Relaxed surfaces of Fe2MgPdO6 (R3)

Miller indices refer to the conventional cell with roughly a = 5.1 Å, c = 13.9 Å. A slab's termination, or an adsorbate's site, needn't be the most stable one. Unless it was free, the lattice is the bulk crystal's, which may come from another functional.

A (0001) slab (8 Fe, 4 Mg, 24 O and 4 Pd atoms), relaxed in r2SCAN+U with the first 20 atoms held:
40
Lattice="5.0886 0 0 -2.5443 4.4069 0 0 0 32.066" pbc="T T F"
Fe 0 2.938 11.759
O 0.729 1.344 12.623
O -1.745 3.103 12.623
O 1.015 4.366 12.623
Mg 2.544 1.469 13.506
Pd 0 0 13.922
O 1.736 0.132 14.948
O 4.106 1.437 14.948
O 1.791 2.838 14.948
Fe 0 2.938 15.709
Fe 2.544 1.469 16.357
O 0.8 1.634 17.222
O -1.529 2.897 17.222
O 0.729 4.282 17.222
Mg 0 0 18.104
Pd 0 2.938 18.52
O -0.753 1.369 19.547
O 1.736 3.07 19.547
O -0.982 4.375 19.547
Fe 2.544 1.469 20.307
Fe 0 0 7.816
O 3.299 0.09 8.02
O 0.973 1.505 8.02
O 3.361 2.812 8.02
Mg 0 2.938 8.978
Pd 2.544 1.469 9.227
O -0.813 1.565 10.31
O 1.596 2.92 10.31
O -0.783 4.329 10.31
Fe 0 0 11.158
Fe 0 0 20.976
O 3.341 0.125 21.819
O 0.982 1.45 21.819
O 3.309 2.831 21.819
Mg 0 2.938 22.898
Pd 2.544 1.469 23.084
O -0.893 1.56 24.15
O 1.64 2.854 24.15
O -0.747 4.4 24.15
Fe 0 0 24.403

A (01-12) slab (12 Fe, 6 Mg, 36 O and 6 Pd atoms), relaxed in r2SCAN+U with the first 20 atoms held:
60
Lattice="5.0886 0 0 0 10.914 0 0 0 24.0274" pbc="T T F"
O 1.791 0.572 10.874
O 0.729 3.266 10.88
O 1.791 6.029 10.874
O 0.729 8.723 10.88
Fe 0 1.267 11.199
Fe 0 6.724 11.199
Mg 2.544 4.076 11.25
Mg 2.544 9.533 11.25
O 3.56 2.52 12.048
O 3.56 7.977 12.048
O 4.106 5.275 12.054
O 4.106 10.732 12.054
Pd 0 3.636 12.712
Pd 0 9.093 12.712
Fe 2.544 1.023 12.786
Fe 2.544 6.48 12.786
O 0.8 1.84 13.112
O 0.8 7.297 13.112
O 1.736 4.572 13.154
O 1.736 10.029 13.154
O 3.29 0.071 7.174
O 4.333 2.874 7.226
O 3.29 5.528 7.174
O 4.333 8.331 7.226
Mg 5.016 1.002 7.571
Fe 2.737 3.686 7.601
Mg 5.016 6.459 7.571
Fe 2.737 9.143 7.601
O 1.598 2.17 8.215
O 1.04 4.873 8.223
O 1.598 7.627 8.215
O 1.04 10.33 8.223
Pd 2.556 0.534 8.963
Fe 0.061 3.361 9.027
Pd 2.556 5.991 8.963
Fe 0.061 8.818 9.027
O 3.369 4.203 9.43
O 3.369 9.66 9.43
O 4.297 1.444 9.456
O 4.297 6.902 9.456
O 3.272 0.882 14.53
O 3.272 6.339 14.53
O 4.293 3.657 14.554
O 4.293 9.114 14.554
Fe 2.517 4.439 14.949
Fe 2.517 9.896 14.949
Mg 0.018 1.661 14.994
Mg 0.018 7.118 14.994
O 1.029 0.121 15.894
O 1.527 2.99 15.873
O 1.029 5.578 15.894
O 1.527 8.447 15.873
Fe 4.996 4.067 16.379
Fe 4.996 9.524 16.379
Pd 2.619 1.37 16.505
Pd 2.619 6.827 16.505
O 4.299 2.374 16.833
O 3.497 5.015 16.826
O 4.299 7.831 16.833
O 3.497 10.472 16.826

A (10-17) slab (24 Fe, 12 Mg, 72 O and 12 Pd atoms, net moment 0.5 μB), relaxed in r2SCAN+U with the first 52 atoms held:
120
Lattice="5.0886 0 0 0 22.5283 0 0 0 27.8403" pbc="T T F"
O 1.015 10.694 11.685
O 3.56 21.958 11.685
O 1.791 5.797 11.986
O 4.335 17.061 11.986
Mg 0 2.434 12.062
Mg 2.544 13.699 12.062
O 0.8 0.583 12.2
O 3.344 11.847 12.2
Pd 2.544 3.945 12.282
Pd 0 15.209 12.282
O 4.106 7.075 12.557
O 1.562 18.34 12.557
O 3.274 2.188 12.918
O 0.729 13.452 12.918
Fe 2.544 10.039 13.05
Fe 0 21.303 13.05
Fe 2.544 0.38 13.057
O 1.736 8.267 13.09
Fe 0 11.644 13.057
O 4.28 19.531 13.09
O 1.015 3.452 13.484
O 3.56 14.717 13.484
O 4.335 9.82 13.785
O 1.791 21.084 13.785
Mg 2.544 6.457 13.861
Mg 0 17.722 13.861
O 3.344 4.605 13.999
O 0.8 15.87 13.999
Pd 0 7.968 14.081
Pd 2.544 19.232 14.081
O 1.562 11.098 14.357
O 4.106 22.363 14.357
O 0.729 6.211 14.717
O 3.274 17.475 14.717
Fe 2.544 2.797 14.849
Fe 0 14.062 14.849
O 1.736 1.025 14.889
Fe 0 4.403 14.856
O 4.28 12.29 14.889
Fe 2.544 15.667 14.856
O 3.56 7.475 15.283
O 1.015 18.739 15.283
O 4.335 2.578 15.584
O 1.791 13.843 15.584
Mg 0 10.48 15.66
Mg 2.544 21.744 15.66
O 0.8 8.628 15.799
O 3.344 19.893 15.799
Pd 0 0.727 15.88
Pd 2.544 11.991 15.88
O 1.562 3.857 16.156
O 4.106 15.121 16.156
O 1.553 17.417 7.236
O 4.195 18.528 7.664
Fe 5.045 20.087 8.123
O 1.771 20.051 8.329
Mg 0.012 16.737 8.365
O 0.672 14.79 8.61
Pd 2.502 18.249 8.645
O 1.561 10.413 9.014
O 4.222 21.487 8.966
O 3.281 16.477 9.223
O 1.684 0.217 9.496
O 4.247 11.527 9.468
Fe 0.007 13.187 9.566
Fe 2.284 14.902 9.563
Fe 2.547 1.757 9.946
O 0.971 17.804 9.89
Mg 2.557 20.961 10.043
O 4.346 1.664 10.196
Mg 0.054 9.662 10.157
O 1.827 13.015 10.161
O 0.696 7.638 10.387
O 3.369 19.039 10.357
Pd 2.552 11.162 10.456
Pd 0.019 22.398 10.493
O 1.614 3.076 10.785
O 4.078 14.281 10.768
O 3.277 9.347 10.982
O 0.787 20.633 11.094
Fe 2.567 17.338 11.23
Fe 0.007 18.872 11.233
O 4.215 4.374 11.282
Fe 2.306 7.702 11.321
O 1.739 15.524 11.336
Fe 0.007 6.001 11.352
Fe 5.002 6.855 16.541
O 3.316 10.223 16.538
Fe 0.004 19.762 16.489
O 0.753 21.432 16.476
Fe 2.793 17.977 16.552
O 4.254 5.072 16.698
Fe 2.512 8.331 16.803
O 1.797 16.418 16.753
O 3.514 0.244 17.014
O 1.037 11.526 17.076
O 4.46 18.132 17.433
Mg 0.01 3.347 17.461
Mg 2.56 14.618 17.516
O 0.773 1.497 17.551
O 1.575 6.618 17.568
O 3.287 12.711 17.629
Pd 2.517 4.811 17.807
Pd 0.019 16.142 17.795
Fe 2.546 1.498 17.903
O 4.005 7.723 17.912
Fe 0.031 12.642 18.235
O 3.324 3.066 18.299
O 0.768 14.324 18.345
Fe 2.911 10.801 18.38
O 1.882 9.271 18.623
O 3.579 15.794 18.798
O 0.931 4.404 18.878
Fe 0.071 6.047 19.19
O 4.558 11.119 19.275
O 3.348 5.634 19.426
Mg 2.662 7.54 19.566
Pd 0.18 9.213 19.769
O 0.809 7.36 20.239
O 3.669 8.936 20.64

A (11-20) slab (20 Fe, 10 Mg, 60 O and 10 Pd atoms), relaxed in r2SCAN+U with the first 32 atoms held:
100
Lattice="8.8137 0 0 -2.9379 9.1973 0 0 0 26.4948" pbc="T T F"
O 4.282 1.14 11.416
O -1.593 5.738 11.416
O 1.634 1.14 11.486
O 4.572 5.738 11.486
O 7.304 1.14 11.702
O 1.428 5.738 11.702
O -0.032 3.465 12.249
O 2.906 8.063 12.249
O 3.07 3.465 12.422
O 6.008 8.063 12.422
O 5.776 3.465 12.477
O -0.1 8.063 12.477
Fe 1.469 0.275 13.231
Mg 4.407 2.022 13.231
Pd 7.345 2.438 13.231
Fe 1.469 4.225 13.231
Fe 4.407 4.874 13.231
Mg -1.469 6.621 13.231
Pd 1.469 7.036 13.231
Fe 4.407 8.824 13.231
O -0.125 1.14 13.96
O 6.041 1.14 14.031
O 0.165 5.738 14.031
O 2.813 5.738 13.96
O 2.897 1.14 14.246
O 5.835 5.738 14.246
O 4.375 3.465 14.793
O -1.501 8.063 14.793
O 1.369 3.465 15.022
O 7.477 3.465 14.966
O 1.601 8.063 14.966
O 4.307 8.063 15.022
O -0.002 3.62 7.192
O 2.936 8.218 7.192
O 3.139 3.599 7.477
O 5.699 3.586 7.458
O -0.177 8.185 7.458
O 6.077 8.197 7.477
Pd 7.409 2.605 8.073
Pd 1.534 7.204 8.073
Fe 1.471 0.114 8.237
Mg 4.433 2.066 8.158
Fe 1.432 4.215 8.153
Fe 4.409 4.713 8.237
Mg -1.443 6.665 8.158
Fe 4.37 8.813 8.153
O -0.027 1.199 8.715
O 2.911 5.798 8.715
O 6.105 1.167 8.856
O 0.229 5.766 8.856
O 2.876 1.146 9.087
O 5.814 5.745 9.087
O 4.419 3.432 9.792
O -1.457 8.03 9.792
O 1.382 3.493 9.955
O 7.513 3.495 9.971
O 1.637 8.094 9.971
O 4.32 8.092 9.955
Fe 5.887 0.299 10.646
Mg 0 2.016 10.642
Fe 0.011 4.898 10.646
Mg 2.938 6.615 10.642
Pd 2.929 2.437 10.691
Fe 5.933 4.239 10.735
Pd 5.867 7.036 10.691
Fe 0.057 8.837 10.735
Fe 5.865 0.246 15.736
Fe -0.011 4.845 15.736
Mg -0.006 2.035 15.777
Pd 2.941 2.44 15.794
Fe 5.864 4.199 15.805
Mg 2.932 6.633 15.777
Pd 5.879 7.039 15.794
Fe -0.012 8.797 15.805
O 1.626 1.135 16.526
O 4.256 1.098 16.494
O -1.62 5.697 16.494
O 4.564 5.734 16.526
O 7.273 1.118 16.682
O 1.397 5.716 16.682
O -0.006 3.492 17.346
O 2.931 8.091 17.346
O 3.078 3.488 17.609
O 6.016 8.087 17.609
O 5.661 3.462 17.666
O -0.215 8.061 17.666
Fe 1.4 4.441 18.227
Fe 4.338 9.04 18.227
Fe 1.475 0.297 18.265
Mg 4.346 1.828 18.339
Fe 4.413 4.896 18.265
Mg -1.53 6.427 18.339
Pd 7.355 2.469 18.358
Pd 1.479 7.068 18.358
O -0.105 1.029 18.986
O 2.833 5.627 18.986
O 6.079 1.15 19.102
O 0.203 5.749 19.102
O 2.664 1.1 19.169
O 5.602 5.699 19.169
